Relaxed structures from a DFT study of these cases:
- Sb in place of one Rh atom 0.5 Å below the Si-terminated MnP-type RhSi(011) surface; axes b < a < c
- Sb in place of one Rh atom 0.8 Å below the Si-terminated MnP-type RhSi(011) surface; axes b < a < c
- Sb in place of one Rh atom 3.3 Å below the Si-terminated MnP-type RhSi(011) surface; axes b < a < c

They can include metastable forms, forms that only their symmetry keeps from distorting, and reference structures, such as a clean host or a free molecule. Many lattices were held, and may come from another functional. Learned potentials proposed many of the starting structures, and made any amorphous part.

A slab (31 Rh, 1 Sb and 32 Si atoms), relaxed in rev-vdW-DF2 with the first 20 atoms held:
64
Lattice="9.0261 0 0 -2.1576 8.7645 0 0 0 23.6" pbc="T T F"
Si 0.008 1.305 5.5
Si 6.682 4.062 5.5
Si 3.442 5.688 5.5
Si 1.09 8.444 5.5
Rh -0.078 3.615 6.226
Rh 4.418 3.594 6.226
Rh -1.174 7.976 6.226
Rh 3.356 7.998 6.226
Rh 2.271 1.739 6.491
Rh 6.801 1.761 6.491
Rh 1.209 6.143 6.491
Rh 5.705 6.121 6.491
Si 4.537 1.292 7.217
Si 2.185 4.05 7.217
Si -1.054 5.675 7.217
Si 5.619 8.432 7.217
Si 1.077 0.468 8.293
Si 7.751 3.225 8.293
Si 4.511 4.85 8.293
Si 2.159 7.607 8.293
Rh -0.099 7.125 9.034
Rh 4.457 7.152 9.029
Rh 5.502 2.735 9.072
Rh 1.021 2.76 9.073
Rh 3.352 0.878 9.285
Rh 7.897 0.927 9.299
Rh 2.307 5.296 9.277
Rh 6.779 5.265 9.27
Si 5.644 0.439 9.988
Si 3.265 3.194 10.015
Si 0.037 4.821 9.984
Si 6.701 7.572 10.007
Si -0.185 2.378 11.132
Si 5.616 3.997 11.121
Si 3.279 6.736 11.083
Si 0.014 8.376 11.102
Rh 2.073 1.922 11.844
Rh 0.993 6.268 11.772
Rh 5.53 6.289 11.848
Rh 6.565 1.926 11.905
Rh 4.463 0.007 11.995
Rh 7.87 4.448 12.04
Rh 8.96 0.062 12.053
Rh 3.366 4.456 12.089
Si 4.321 2.322 12.776
Si -1.206 6.732 12.798
Si 4.547 8.356 12.819
Si 1.124 4.031 12.885
Si 4.455 5.766 13.924
Si 1.331 7.341 13.936
Si 0.963 1.351 13.98
Si 7.053 3.133 13.952
Rh 3.345 0.97 14.424
Rh 7.733 0.937 14.625
Rh 6.78 5.357 14.713
Rh -0.971 7.851 14.829
Rh 2.365 5.207 14.871
Rh 3.49 7.872 14.864
Rh 0.157 3.491 14.96
Si 5.444 1.544 15.282
Si 2.437 2.912 15.315
Si 0.057 5.803 15.446
Si 5.772 7.45 15.356
Sb 4.968 4.105 16.213

A slab (31 Rh, 1 Sb and 32 Si atoms), relaxed in rev-vdW-DF2 with the first 20 atoms held:
64
Lattice="9.0261 0 0 -2.1576 8.7645 0 0 0 23.6" pbc="T T F"
Si 0.008 1.305 5.5
Si 6.682 4.062 5.5
Si 3.442 5.688 5.5
Si 1.09 8.444 5.5
Rh -0.078 3.615 6.226
Rh 4.418 3.594 6.226
Rh -1.174 7.976 6.226
Rh 3.356 7.998 6.226
Rh 2.271 1.739 6.491
Rh 6.801 1.761 6.491
Rh 1.209 6.143 6.491
Rh 5.705 6.121 6.491
Si 4.537 1.292 7.217
Si 2.185 4.05 7.217
Si -1.054 5.675 7.217
Si 5.619 8.432 7.217
Si 1.077 0.468 8.293
Si 7.751 3.225 8.293
Si 4.511 4.85 8.293
Si 2.159 7.607 8.293
Rh 4.452 7.151 9.044
Rh 5.505 2.731 9.065
Rh 1.022 2.764 9.061
Rh -0.087 7.123 9.061
Rh 3.348 0.881 9.293
Rh 7.896 0.92 9.29
Rh 2.313 5.298 9.285
Rh 6.78 5.269 9.276
Si 5.634 0.428 9.987
Si 3.266 3.19 10.024
Si 0.053 4.831 9.974
Si 6.693 7.571 10.031
Si -0.169 2.354 11.105
Si 5.591 4.005 11.099
Si 3.285 6.727 11.115
Si 0.008 8.381 11.116
Rh 6.576 1.904 11.845
Rh 0.99 6.271 11.835
Rh 2.071 1.922 11.893
Rh 5.537 6.281 11.908
Rh 4.445 0.027 12.017
Rh 7.848 4.451 11.991
Rh 8.969 0.056 12.078
Rh 3.388 4.423 12.089
Si 4.353 2.327 12.784
Si 1.075 3.982 12.827
Si -1.235 6.729 12.819
Si 4.538 8.33 12.823
Si 7.044 3.119 13.818
Si 1.22 7.522 13.949
Si 0.967 1.4 14.032
Si 4.415 5.65 14.02
Rh 3.375 1.113 14.521
Rh 7.722 0.936 14.597
Rh 2.143 5.287 14.557
Rh 6.705 5.3 14.705
Rh 3.431 7.883 14.841
Rh -1.07 7.89 14.851
Rh 0.049 3.523 15.058
Si 2.442 3.106 15.259
Si 5.483 1.449 15.403
Si 0.007 5.88 15.401
Si 5.681 7.391 15.364
Sb 6.821 3.339 16.624

A slab (31 Rh, 1 Sb and 32 Si atoms), relaxed in rev-vdW-DF2 with the first 20 atoms held:
64
Lattice="9.0261 0 0 -2.1576 8.7645 0 0 0 23.6" pbc="T T F"
Si 0.008 1.305 5.5
Si 6.682 4.062 5.5
Si 3.442 5.688 5.5
Si 1.09 8.444 5.5
Rh -0.078 3.615 6.226
Rh 4.418 3.594 6.226
Rh -1.174 7.976 6.226
Rh 3.356 7.998 6.226
Rh 2.271 1.739 6.491
Rh 6.801 1.761 6.491
Rh 1.209 6.143 6.491
Rh 5.705 6.121 6.491
Si 4.537 1.292 7.217
Si 2.185 4.05 7.217
Si -1.054 5.675 7.217
Si 5.619 8.432 7.217
Si 1.077 0.468 8.293
Si 7.751 3.225 8.293
Si 4.511 4.85 8.293
Si 2.159 7.607 8.293
Rh -0.089 7.114 9.049
Rh 5.503 2.732 9.063
Rh 1.014 2.767 9.062
Rh 4.448 7.152 9.052
Rh 3.352 0.874 9.276
Rh 7.896 0.922 9.289
Rh 2.304 5.296 9.287
Rh 6.782 5.26 9.269
Si 5.63 0.447 10.002
Si 3.265 3.182 10
Si 0.027 4.824 10.004
Si 6.713 7.573 9.989
Si -0.188 2.376 11.122
Si 5.601 3.997 11.106
Si 3.233 6.748 11.1
Si 0.006 8.378 11.104
Rh 2.083 1.926 11.812
Rh 0.974 6.292 11.829
Rh 5.519 6.315 11.778
Rh 6.561 1.915 11.85
Rh 4.44 0.043 12.047
Rh 8.966 0.062 12.038
Rh 7.848 4.43 12.054
Rh 3.351 4.481 12.063
Si 4.315 2.366 12.822
Si 1.119 4.028 12.789
Si -1.271 6.711 12.828
Si 4.546 8.356 12.763
Si 4.402 5.788 13.891
Si 1.226 7.491 13.92
Si 0.929 1.359 13.951
Si 6.727 3.133 13.973
Rh 7.667 0.91 14.545
Rh 3.293 1.045 14.587
Rh -0.026 3.53 14.73
Rh 6.724 5.409 14.671
Rh -1.002 7.866 14.848
Rh 3.398 7.856 14.848
Rh 4.394 3.631 14.879
Si 2.178 3.03 15.312
Si 5.713 7.435 15.331
Si 5.476 1.47 15.386
Si -0.012 5.738 15.48
Sb 2.622 5.801 16.32

A slab (31 Rh, 1 Sb and 32 Si atoms), relaxed in rev-vdW-DF2 with the first 20 atoms held:
64
Lattice="9.0261 0 0 -2.1576 8.7645 0 0 0 23.6" pbc="T T F"
Si 0.008 1.305 5.5
Si 6.682 4.062 5.5
Si 3.442 5.688 5.5
Si 1.09 8.444 5.5
Rh -0.078 3.615 6.226
Rh 4.418 3.594 6.226
Rh -1.174 7.976 6.226
Rh 3.356 7.998 6.226
Rh 2.271 1.739 6.491
Rh 6.801 1.761 6.491
Rh 1.209 6.143 6.491
Rh 5.705 6.121 6.491
Si 4.537 1.292 7.217
Si 2.185 4.05 7.217
Si -1.054 5.675 7.217
Si 5.619 8.432 7.217
Si 1.077 0.468 8.293
Si 7.751 3.225 8.293
Si 4.511 4.85 8.293
Si 2.159 7.607 8.293
Rh -0.092 7.12 9.047
Rh 5.506 2.733 9.06
Rh 1.017 2.763 9.063
Rh 4.448 7.151 9.053
Rh 3.35 0.881 9.282
Rh 7.897 0.919 9.294
Rh 2.307 5.293 9.284
Rh 6.78 5.262 9.271
Si 5.631 0.45 10.008
Si 3.268 3.186 10.004
Si 0.032 4.823 9.985
Si 6.704 7.575 10.001
Si -0.186 2.38 11.116
Si 5.611 3.987 11.11
Si 3.24 6.746 11.096
Si 0 8.397 11.092
Rh 2.076 1.932 11.833
Rh 0.969 6.303 11.788
Rh 5.514 6.309 11.795
Rh 6.586 1.908 11.879
Rh 7.861 4.441 12.036
Rh 4.445 0.035 12.052
Rh 8.963 0.073 12.056
Rh 3.349 4.472 12.074
Si 4.338 2.352 12.78
Si 1.11 4.052 12.791
Si -1.263 6.713 12.781
Si 4.534 8.343 12.794
Si 4.322 5.786 13.898
Si 1.121 7.492 13.889
Si 0.884 1.504 13.969
Si 6.902 3.138 13.99
Rh 7.659 0.896 14.579
Rh 3.256 1.05 14.554
Rh 6.68 5.426 14.589
Rh -1.126 7.973 14.748
Rh 4.499 3.572 14.787
Rh 0.134 3.791 14.89
Rh 3.294 7.786 14.865
Si 5.463 1.43 15.313
Si 2.292 3.069 15.331
Si 5.623 7.41 15.349
Si -0.383 5.995 15.722
Sb 2.17 5.686 16.307

A slab (31 Rh, 1 Sb and 32 Si atoms), relaxed in rev-vdW-DF2 with the first 20 atoms held:
64
Lattice="9.0261 0 0 -2.1576 8.7645 0 0 0 23.6" pbc="T T F"
Si 0.008 1.305 5.5
Si 6.682 4.062 5.5
Si 3.442 5.688 5.5
Si 1.09 8.444 5.5
Rh -0.078 3.615 6.226
Rh 4.418 3.594 6.226
Rh -1.174 7.976 6.226
Rh 3.356 7.998 6.226
Rh 2.271 1.739 6.491
Rh 6.801 1.761 6.491
Rh 1.209 6.143 6.491
Rh 5.705 6.121 6.491
Si 4.537 1.292 7.217
Si 2.185 4.05 7.217
Si -1.054 5.675 7.217
Si 5.619 8.432 7.217
Si 1.077 0.468 8.293
Si 7.751 3.225 8.293
Si 4.511 4.85 8.293
Si 2.159 7.607 8.293
Rh -0.091 7.121 9.044
Rh 5.505 2.734 9.058
Rh 1.016 2.764 9.07
Rh 4.452 7.146 9.058
Rh 3.358 0.873 9.288
Rh 7.894 0.922 9.283
Rh 2.303 5.294 9.295
Rh 6.785 5.263 9.281
Si 5.636 0.448 10.012
Si 3.268 3.179 9.991
Si 0.028 4.828 10.01
Si 6.712 7.582 9.994
Si -0.181 2.382 11.121
Si 5.614 3.989 11.102
Si 3.237 6.756 11.089
Si 0.02 8.379 11.103
Rh 2.09 1.929 11.835
Rh 0.977 6.288 11.839
Rh 5.524 6.305 11.806
Rh 6.586 1.907 11.856
Rh 8.974 0.072 12.041
Rh 4.466 0.026 12.074
Rh 7.864 4.434 12.078
Rh 3.337 4.479 12.061
Si 4.351 2.366 12.785
Si 1.114 4.041 12.829
Si -1.254 6.734 12.798
Si 4.574 8.374 12.807
Si 4.236 5.842 13.813
Si 1.192 7.486 13.935
Si 0.912 1.441 13.958
Si 6.796 3.142 13.965
Rh 3.277 1.084 14.534
Rh 7.685 0.959 14.584
Rh 6.615 5.449 14.569
Rh 0.032 3.645 14.85
Rh -1.052 7.925 14.813
Rh 3.329 7.862 14.803
Rh 4.435 3.645 14.879
Si 2.227 3.085 15.322
Si 5.473 1.484 15.377
Si 5.717 7.545 15.448
Si -0.274 5.828 15.519
Sb 4.142 5.769 16.567

A slab (31 Rh, 1 Sb and 32 Si atoms), relaxed in rev-vdW-DF2 with the first 20 atoms held:
64
Lattice="9.0261 0 0 -2.1576 8.7645 0 0 0 23.6" pbc="T T F"
Si 0.008 1.305 5.5
Si 6.682 4.062 5.5
Si 3.442 5.688 5.5
Si 1.09 8.444 5.5
Rh -0.078 3.615 6.226
Rh 4.418 3.594 6.226
Rh -1.174 7.976 6.226
Rh 3.356 7.998 6.226
Rh 2.271 1.739 6.491
Rh 6.801 1.761 6.491
Rh 1.209 6.143 6.491
Rh 5.705 6.121 6.491
Si 4.537 1.292 7.217
Si 2.185 4.05 7.217
Si -1.054 5.675 7.217
Si 5.619 8.432 7.217
Si 1.077 0.468 8.293
Si 7.751 3.225 8.293
Si 4.511 4.85 8.293
Si 2.159 7.607 8.293
Rh 1.011 2.767 9.039
Rh 5.498 2.761 9.029
Rh -0.091 7.107 8.989
Rh 4.432 7.168 9.018
Rh 3.356 0.874 9.307
Rh 7.945 0.908 9.311
Rh 2.299 5.287 9.291
Rh 6.782 5.261 9.295
Si 5.705 0.509 9.874
Si 3.264 3.167 10.094
Si 0.048 4.813 10.109
Si 6.677 7.531 10.084
Si 3.585 6.377 11.056
Si -0.021 8.155 11.055
Si 0.058 2.244 11.191
Si 5.858 3.808 11.162
Rh 2.354 1.712 12.047
Rh 1.267 6.21 12.029
Rh 6.783 1.71 12.077
Rh 5.744 6.11 12.074
Rh -0.902 4.283 12.229
Rh 3.533 4.299 12.184
Rh -2.018 8.691 12.185
Sb 2.34 8.727 12.211
Si 1.314 3.825 13.003
Si -0.978 6.597 13.009
Si 4.659 2.5 13.125
Si 4.932 8.118 13.119
Si 1.251 1.146 14.165
Si 7.128 2.884 14.199
Si 4.676 5.51 14.21
Si 1.466 7.172 14.388
Rh 3.646 0.813 14.67
Rh 8.034 0.673 14.848
Rh 7.029 5.186 14.816
Rh 2.435 5.055 14.854
Rh 0.319 3.24 15.072
Rh 3.723 7.646 15.088
Rh -0.753 7.683 15.093
Rh 4.864 3.313 15.258
Si 5.848 1.196 15.589
Si 2.585 2.781 15.564
Si 0.186 5.52 15.637
Si 6.004 7.169 15.607

A slab (31 Rh, 1 Sb and 32 Si atoms), relaxed in rev-vdW-DF2 with the first 20 atoms held:
64
Lattice="9.0261 0 0 -2.1576 8.7645 0 0 0 23.6" pbc="T T F"
Si 0.008 1.305 5.5
Si 6.682 4.062 5.5
Si 3.442 5.688 5.5
Si 1.09 8.444 5.5
Rh -0.078 3.615 6.226
Rh 4.418 3.594 6.226
Rh -1.174 7.976 6.226
Rh 3.356 7.998 6.226
Rh 2.271 1.739 6.491
Rh 6.801 1.761 6.491
Rh 1.209 6.143 6.491
Rh 5.705 6.121 6.491
Si 4.537 1.292 7.217
Si 2.185 4.05 7.217
Si -1.054 5.675 7.217
Si 5.619 8.432 7.217
Si 1.077 0.468 8.293
Si 7.751 3.225 8.293
Si 4.511 4.85 8.293
Si 2.159 7.607 8.293
Rh 1.021 2.76 9.036
Rh -0.084 7.119 9.028
Rh 5.505 2.762 9.087
Rh 4.421 7.18 9.085
Rh 2.293 5.289 9.192
Rh 3.364 0.907 9.295
Rh 7.916 0.906 9.301
Rh 6.774 5.275 9.304
Si 0.018 4.757 9.957
Si 5.636 0.495 10.076
Si 3.267 3.227 10.122
Si 6.709 7.576 10.083
Si 3.4 6.421 11.044
Si 0.095 8.386 11.035
Si -0.051 2.306 11.147
Si 5.683 3.934 11.176
Rh 1.072 6.183 11.566
Rh 6.648 1.743 11.892
Rh 2.247 1.855 11.958
Rh 5.579 6.268 12.014
Rh 7.952 4.343 12.072
Rh -2.043 8.762 12.164
Rh 3.492 4.364 12.309
Si -1.11 6.64 12.833
Si 4.493 2.205 12.917
Si 1.213 4 12.935
Si 4.719 8.368 12.967
Sb 1.683 7.595 13.544
Si 7.028 3.07 14.024
Si 1.169 1.409 14.079
Si 4.566 5.745 14.172
Rh 7.948 0.876 14.738
Rh 6.926 5.402 14.651
Rh 3.468 1.008 14.919
Rh 4.734 3.467 14.938
Rh -0.802 7.898 14.905
Rh 0.209 3.481 14.976
Rh 2.349 5.32 14.966
Rh 3.682 7.859 15.197
Si 5.805 1.473 15.494
Si 0.073 5.762 15.514
Si 5.99 7.399 15.535
Si 2.464 3.049 15.591
Si 1.423 7.652 16.29
